Relaxed structures: I4/mmm In(101) on Im-3m Cr(110)

5 cells of In(101) on 4 of Cr(110), with [1-3-1] along [001]; the film is strained by +2.9% and +0.4% in the plane and −2.7% along its normal. The learned potential PET-MAD placed the film on the substrate, for up to three pairs of terminations. DFT then relaxed up to 6 Å on each side of the interface, with the rest of the substrate held and the rest of the film rigid, and the same atoms of each slab alone.

The interface (Cr48In25), relaxed in r2SCAN+rVV10:
73
Lattice="-5.9016 0 0 -2.9508 -8.346 0 0 0 38.4" pbc="T T F"
Cr -5.902 -6.26 7.571
Cr -2.951 -6.26 7.571
Cr -4.426 -4.173 7.571
Cr -1.475 -4.173 7.571
Cr -5.902 -2.087 7.571
Cr -2.951 -2.087 7.571
Cr -4.426 0 7.571
Cr -1.475 0 7.571
Cr -7.377 -6.26 9.658
Cr -4.426 -6.26 9.658
Cr -5.902 -4.173 9.658
Cr -2.951 -4.173 9.658
Cr -4.426 -2.087 9.658
Cr -1.475 -2.087 9.658
Cr -2.951 0 9.658
Cr 0 0 9.658
Cr -5.902 -6.26 11.744
Cr -2.951 -6.26 11.744
Cr -4.426 -4.173 11.744
Cr -1.475 -4.173 11.744
Cr -5.902 -2.087 11.744
Cr -2.951 -2.087 11.744
Cr -4.426 0 11.744
Cr -1.475 0 11.744
Cr -7.378 -6.259 13.827
Cr -4.427 -6.261 13.827
Cr -5.902 -4.173 13.828
Cr -2.951 -4.174 13.829
Cr -4.427 -2.086 13.829
Cr -1.475 -2.087 13.829
Cr -2.951 0.001 13.829
Cr -0.001 -0.001 13.828
Cr -5.903 -6.252 15.912
Cr -2.952 -6.267 15.912
Cr -4.428 -4.172 15.909
Cr -1.475 -4.167 15.915
Cr -5.903 -2.086 15.92
Cr -2.947 -2.087 15.909
Cr -4.428 -0.001 15.91
Cr -1.475 -0.007 15.915
Cr -7.379 -6.25 17.972
Cr -4.429 -6.268 17.972
Cr -2.956 -4.169 17.964
Cr -5.896 -4.144 18.007
Cr -4.407 -2.089 17.979
Cr -1.487 -2.085 18.034
Cr -5.895 -0.027 18.008
Cr -2.956 -0.005 17.961
In -4.499 -7.976 20.345
In -7.365 -7.738 20.366
In -4.412 -4.777 20.363
In -7.447 -4.53 20.352
In -5.735 -2.083 20.415
In -4.076 -7.011 23.139
In -7.011 -5.487 23.131
In -4.1 -3.692 23.113
In -1.247 -2.068 23.077
In -4.073 -0.46 23.113
In -6.042 -7.047 25.759
In -3.091 -5.378 25.759
In -6.042 -3.709 25.759
In -3.091 -2.04 25.759
In -0.141 -0.37 25.759
In -8.011 -7.043 28.316
In -5.06 -5.374 28.316
In -2.11 -3.705 28.316
In -5.06 -2.036 28.316
In -2.11 -0.366 28.316
In -4.072 -7.029 30.968
In -7.022 -5.359 30.968
In -4.072 -3.69 30.968
In -1.121 -2.021 30.968
In -4.072 -0.352 30.968

The strained slab of I4/mmm In(101) alone (In25), relaxed in r2SCAN+rVV10:
25
Lattice="-5.9016 0 0 -2.9508 -8.346 0 0 0 24" pbc="T T F"
In -7.912 -7.101 6.769
In -4.961 -5.432 6.769
In -2.011 -3.763 6.769
In -4.962 -2.094 6.769
In -2.011 -0.424 6.769
In -4.062 -7.099 9.421
In -7.013 -5.431 9.421
In -4.062 -3.761 9.421
In -1.112 -2.092 9.422
In -4.062 -0.423 9.421
In -6.006 -7.08 11.993
In -3.055 -5.411 11.993
In -6.006 -3.742 11.993
In -3.055 -2.073 11.993
In -6.006 -0.404 11.993
In -7.975 -7.076 14.55
In -5.024 -5.407 14.55
In -2.074 -3.738 14.55
In -5.024 -2.069 14.55
In -2.074 -0.4 14.55
In -4.036 -7.062 17.202
In -6.987 -5.393 17.202
In -4.036 -3.723 17.202
In -1.085 -2.054 17.202
In -4.036 -0.385 17.202
